Relaxed surfaces of LuCoSi (Pnma)

Miller indices refer to the conventional cell with roughly a = 6.7 Å, b = 4.1 Å, c = 6.9 Å. A slab's termination, or an adsorbate's site, needn't be the most stable one. Unless it was free, the lattice is the bulk crystal's, which may come from another functional.

A (101) slab (8 Co, 8 Lu and 8 Si atoms), relaxed in RPBE:
24
Lattice="4.1041 0 0 0 9.7646 0 0 0 23.169" pbc="T T F"
Lu 1.026 1.402 7.635
Lu 3.078 6.459 7.691
Si 1.026 4.334 7.761
Co 3.078 9.359 8.378
Si 1.026 8.315 8.6
Co 3.078 3.857 8.719
Co 1.026 5.916 9.514
Si 3.078 1.492 9.619
Co 1.026 0.389 10.239
Lu 1.026 3.259 10.635
Si 3.078 5.26 10.604
Lu 3.078 8.19 10.7
Lu 3.078 1.339 12.534
Lu 1.026 6.173 12.469
Si 1.026 9.103 12.565
Co 3.078 4.209 12.93
Si 1.026 3.105 13.55
Co 3.078 8.446 13.655
Co 1.026 0.741 14.45
Si 3.078 6.047 14.569
Co 1.026 5.004 14.791
Si 3.078 0.263 15.408
Lu 3.078 3.196 15.534
Lu 1.026 7.904 15.478

A (101) slab with N added as an adsorbate (16 Co, 16 Lu, 1 N and 16 Si atoms), relaxed in RPBE with the first 24 atoms held:
49
Lattice="8.2082 0 0 0 9.7646 0 0 0 23.169" pbc="T T F"
Lu 1.026 1.402 6.385
Lu 5.13 1.402 6.385
Lu 3.078 6.459 6.441
Lu 7.182 6.459 6.441
Si 1.026 4.334 6.511
Si 5.13 4.334 6.511
Co 3.078 9.359 7.128
Co 7.182 9.359 7.128
Si 1.026 8.315 7.35
Si 5.13 8.315 7.35
Co 3.078 3.857 7.469
Co 7.182 3.857 7.469
Co 1.026 5.916 8.264
Co 5.13 5.916 8.264
Si 3.078 1.492 8.369
Si 7.182 1.492 8.369
Co 1.026 0.389 8.989
Co 5.13 0.389 8.989
Lu 1.026 3.259 9.385
Lu 5.13 3.259 9.385
Si 3.078 5.26 9.354
Si 7.182 5.26 9.354
Lu 3.078 8.19 9.45
Lu 7.182 8.19 9.45
Lu 1.018 6.188 11.23
Lu 5.138 6.188 11.23
Lu 3.078 1.319 11.278
Lu 7.182 1.338 11.272
Si 0.998 9.093 11.332
Si 5.158 9.093 11.332
Co 3.078 4.174 11.668
Co 7.182 4.202 11.678
Si 1.023 3.089 12.295
Si 5.133 3.089 12.295
Co 3.078 8.478 12.272
Co 7.182 8.397 12.409
Co 1.022 0.738 13.21
Co 5.134 0.738 13.21
Si 3.078 5.963 13.281
Si 7.182 6.063 13.371
Co 1.029 4.989 13.527
Co 5.127 4.989 13.527
Si 7.182 0.251 14.085
Si 3.078 0.223 14.18
Lu 3.078 3.187 14.279
Lu 7.182 3.19 14.275
Lu 1.15 7.885 14.423
Lu 5.006 7.885 14.423
N 3.078 8.541 15.196
